Relaxed structures from a DFT study of AlCl3 adsorbed on bare Si0.5Ge0.5(100), with buckled dimers (p(2×2))

They can include metastable forms and reference structures, such as a clean host or a free molecule. Learned potentials proposed many of the starting structures, and made any amorphous part.

A slab (AlCl3Ge28H16Si28), relaxed in r2SCAN+rVV10 with the first 32 atoms held:
76
Lattice="11.0667 0 0 0 11.0667 0 0 0 31" pbc="T T F"
H 3.598 0.842 5.015
H 9.121 0.841 5.006
H 4.704 1.916 5.021
H 10.257 1.954 5.036
H 0.807 3.582 5.037
H 6.372 3.599 5.017
H 1.93 4.685 5.029
H 7.483 4.721 5.046
H 9.133 6.326 5.044
H 3.584 6.371 5
H 4.724 7.489 5.036
H 10.237 7.505 5.044
H 0.831 9.102 5.049
H 6.342 9.119 5.042
H 1.928 10.234 5.017
H 7.467 10.225 5.018
Ge 2.767 0 5.959
Ge 8.3 0 5.959
Si 0 2.767 5.959
Ge 5.533 2.767 5.959
Ge 2.767 5.533 5.959
Si 8.3 5.533 5.959
Si 0 8.3 5.959
Si 5.533 8.3 5.959
Si 1.383 1.383 7.343
Ge 6.917 1.383 7.343
Si 4.15 4.15 7.343
Ge 9.683 4.15 7.343
Si 1.383 6.917 7.343
Si 6.917 6.917 7.343
Ge 4.15 9.683 7.343
Ge 9.683 9.683 7.343
Si 5.53 0.003 8.72
Si 2.715 2.825 8.678
Si 0.059 5.516 8.696
Ge 5.544 5.519 8.722
Ge 2.761 8.26 8.745
Si 8.242 8.326 8.684
Ge 0.006 0.025 8.768
Ge 8.35 2.714 8.781
Ge 9.642 6.89 9.947
Ge 4.084 1.399 10.005
Si 6.926 4.105 10.046
Si 1.372 4.152 10.149
Si 1.398 9.667 10.073
Si 9.742 1.389 10.234
Ge 4.178 6.908 10.22
Ge 6.894 9.702 10.166
Si 8.283 5.506 11.294
Ge 5.499 2.788 11.427
Ge 11.005 8.296 11.394
Si 2.748 11.039 11.386
Ge 8.314 0.042 11.644
Si 0.057 2.769 11.576
Ge 2.762 5.491 11.647
Si 5.526 8.335 11.614
Si 7.013 6.854 12.71
Si 1.534 1.398 12.877
Ge 9.589 4.169 12.85
Si 9.697 9.632 12.948
Si 4.067 9.753 12.867
Ge 6.977 1.581 13.038
Ge 1.482 7.108 13.009
Ge 4.172 4.044 13.062
Si 10.486 6.2 13.643
Si 0.72 10.429 13.641
Si 4.881 0.714 13.671
Si 6.184 5.047 13.964
Ge 8.729 7.783 14.155
Ge 2.422 8.888 14.513
Ge 3.176 2.253 14.552
Ge 7.926 3.333 14.593
Cl 5.801 6.106 15.937
Cl 6.108 9.602 16.061
Al 7.345 7.873 16.203
Cl 8.219 7.473 18.063

A slab (AlCl3Ge28H16Si28), relaxed in r2SCAN+rVV10 with the first 32 atoms held:
76
Lattice="11.0667 0 0 0 11.0667 0 0 0 31" pbc="T T F"
H 3.598 0.842 5.015
H 9.121 0.841 5.006
H 4.704 1.916 5.021
H 10.257 1.954 5.036
H 0.807 3.582 5.037
H 6.372 3.599 5.017
H 1.93 4.685 5.029
H 7.483 4.721 5.046
H 9.133 6.326 5.044
H 3.584 6.371 5
H 4.724 7.489 5.036
H 10.237 7.505 5.044
H 0.831 9.102 5.049
H 6.342 9.119 5.042
H 1.928 10.234 5.017
H 7.467 10.225 5.018
Ge 2.767 0 5.959
Ge 8.3 0 5.959
Si 0 2.767 5.959
Ge 5.533 2.767 5.959
Ge 2.767 5.533 5.959
Si 8.3 5.533 5.959
Si 0 8.3 5.959
Si 5.533 8.3 5.959
Si 1.383 1.383 7.343
Ge 6.917 1.383 7.343
Si 4.15 4.15 7.343
Ge 9.683 4.15 7.343
Si 1.383 6.917 7.343
Si 6.917 6.917 7.343
Ge 4.15 9.683 7.343
Ge 9.683 9.683 7.343
Si 5.532 0.002 8.724
Si 2.716 2.824 8.681
Si 0.062 5.514 8.704
Ge 5.533 5.523 8.721
Ge 2.76 8.262 8.74
Si 8.25 8.312 8.683
Ge 0.009 0.031 8.761
Ge 8.346 2.722 8.777
Ge 4.098 1.414 10.013
Si 6.934 4.13 10.038
Ge 9.661 6.902 9.963
Si 1.411 9.683 10.062
Si 9.742 1.396 10.219
Si 1.38 4.149 10.162
Ge 4.149 6.894 10.227
Ge 6.888 9.672 10.158
Si 8.297 5.505 11.3
Ge 5.519 2.811 11.428
Ge 0.005 8.29 11.383
Si 2.763 11.048 11.387
Ge 8.319 0.02 11.596
Si 0.052 2.768 11.577
Si 5.505 8.31 11.612
Ge 2.748 5.491 11.696
Si 6.988 6.83 12.723
Ge 9.556 4.141 12.837
Si 1.54 1.401 12.876
Si 4.033 9.702 12.884
Si 9.749 9.658 12.885
Ge 6.954 1.511 12.99
Ge 1.385 7.074 13.036
Ge 4.189 4.043 13.107
Si 4.848 0.678 13.643
Si 0.752 10.425 13.65
Si 10.425 6.106 13.888
Si 6.285 4.941 13.966
Ge 8.72 7.844 14.025
Ge 3.185 2.231 14.544
Ge 7.966 3.189 14.543
Ge 2.388 8.836 14.531
Cl 10.177 5.671 16.191
Cl 6.374 5.906 16.163
Al 8.336 7.074 16.291
Cl 8.32 7.951 18.186

A slab (AlCl3Ge28H16Si28), relaxed in r2SCAN+rVV10 with the first 32 atoms held:
76
Lattice="11.0667 0 0 0 11.0667 0 0 0 31" pbc="T T F"
H 3.598 0.842 5.015
H 9.121 0.841 5.006
H 4.704 1.916 5.021
H 10.257 1.954 5.036
H 0.807 3.582 5.037
H 6.372 3.599 5.017
H 1.93 4.685 5.029
H 7.483 4.721 5.046
H 9.133 6.326 5.044
H 3.584 6.371 5
H 4.724 7.489 5.036
H 10.237 7.505 5.044
H 0.831 9.102 5.049
H 6.342 9.119 5.042
H 1.928 10.234 5.017
H 7.467 10.225 5.018
Ge 2.767 0 5.959
Ge 8.3 0 5.959
Si 0 2.767 5.959
Ge 5.533 2.767 5.959
Ge 2.767 5.533 5.959
Si 8.3 5.533 5.959
Si 0 8.3 5.959
Si 5.533 8.3 5.959
Si 1.383 1.383 7.343
Ge 6.917 1.383 7.343
Si 4.15 4.15 7.343
Ge 9.683 4.15 7.343
Si 1.383 6.917 7.343
Si 6.917 6.917 7.343
Ge 4.15 9.683 7.343
Ge 9.683 9.683 7.343
Si 2.71 2.829 8.665
Si 0.045 5.529 8.706
Ge 5.553 5.509 8.726
Ge 2.77 8.255 8.738
Si 8.251 8.322 8.689
Si 5.541 11.061 8.717
Ge 11.054 0.041 8.758
Ge 8.343 2.721 8.793
Ge 4.129 1.446 9.973
Ge 9.66 6.926 9.995
Si 1.421 9.709 10.02
Si 1.344 4.134 10.133
Si 6.966 4.148 10.08
Ge 4.178 6.886 10.218
Ge 6.896 9.679 10.169
Si 9.71 1.371 10.251
Si 2.768 0.027 11.294
Ge 5.58 2.762 11.433
Si 8.296 5.558 11.382
Ge 0.033 8.346 11.391
Si 0.026 2.759 11.575
Ge 2.758 5.438 11.613
Si 5.553 8.278 11.614
Ge 8.313 11.05 11.679
Si 4.063 9.762 12.704
Si 1.499 1.343 12.818
Ge 9.565 4.128 12.909
Si 7.007 6.863 12.873
Ge 4.068 3.931 13.05
Ge 1.378 6.954 12.97
Si 9.61 9.478 12.985
Ge 6.882 1.467 13.056
Si 0.558 10.431 13.585
Si 6.161 4.825 13.67
Si 10.311 6.229 13.7
Si 4.863 0.497 13.963
Ge 2.335 8.884 14.152
Ge 8.629 7.806 14.506
Ge 3.087 2.167 14.567
Ge 7.84 3.256 14.568
Cl 5.259 10.519 15.944
Cl 4.92 7.03 16.052
Al 3.699 8.768 16.211
Cl 2.819 9.154 18.07

A slab (AlCl3Ge28H16Si28), relaxed in r2SCAN+rVV10 with the first 32 atoms held:
76
Lattice="11.0667 0 0 0 11.0667 0 0 0 31" pbc="T T F"
H 3.598 0.842 5.015
H 9.121 0.841 5.006
H 4.704 1.916 5.021
H 10.257 1.954 5.036
H 0.807 3.582 5.037
H 6.372 3.599 5.017
H 1.93 4.685 5.029
H 7.483 4.721 5.046
H 9.133 6.326 5.044
H 3.584 6.371 5
H 4.724 7.489 5.036
H 10.237 7.505 5.044
H 0.831 9.102 5.049
H 6.342 9.119 5.042
H 1.928 10.234 5.017
H 7.467 10.225 5.018
Ge 2.767 0 5.959
Ge 8.3 0 5.959
Si 0 2.767 5.959
Ge 5.533 2.767 5.959
Ge 2.767 5.533 5.959
Si 8.3 5.533 5.959
Si 0 8.3 5.959
Si 5.533 8.3 5.959
Si 1.383 1.383 7.343
Ge 6.917 1.383 7.343
Si 4.15 4.15 7.343
Ge 9.683 4.15 7.343
Si 1.383 6.917 7.343
Si 6.917 6.917 7.343
Ge 4.15 9.683 7.343
Ge 9.683 9.683 7.343
Si 2.715 2.82 8.661
Si 0.041 5.524 8.701
Ge 5.553 5.509 8.732
Ge 2.761 8.269 8.737
Si 8.253 8.318 8.686
Si 5.551 11.057 8.716
Ge 11.051 0.045 8.764
Ge 8.343 2.721 8.796
Ge 4.124 1.423 9.966
Ge 9.652 6.914 9.988
Si 1.403 9.703 10.034
Si 1.343 4.124 10.117
Si 6.957 4.134 10.091
Ge 4.185 6.915 10.208
Ge 6.925 9.692 10.173
Si 9.702 1.375 10.265
Si 2.755 0.031 11.299
Ge 5.564 2.739 11.435
Si 8.289 5.549 11.387
Ge 11.036 8.358 11.373
Si 0.033 2.755 11.579
Ge 2.758 5.452 11.562
Si 5.578 8.301 11.609
Ge 8.325 11.051 11.726
Si 4.09 9.783 12.709
Si 1.532 1.365 12.813
Ge 9.559 4.115 12.916
Ge 1.313 6.913 12.887
Si 7.043 6.91 12.889
Ge 4.093 3.998 13.004
Si 9.698 9.513 13.013
Ge 6.859 1.461 13.106
Si 6.194 4.86 13.647
Si 10.276 6.222 13.712
Si 0.615 10.515 13.832
Si 4.757 0.588 13.972
Ge 2.346 8.798 13.998
Ge 3.048 2.308 14.517
Ge 8.664 7.855 14.524
Ge 7.828 3.273 14.565
Cl 0.837 10.934 16.143
Cl 4.683 10.694 16.164
Al 2.697 9.553 16.271
Cl 2.688 8.667 18.16
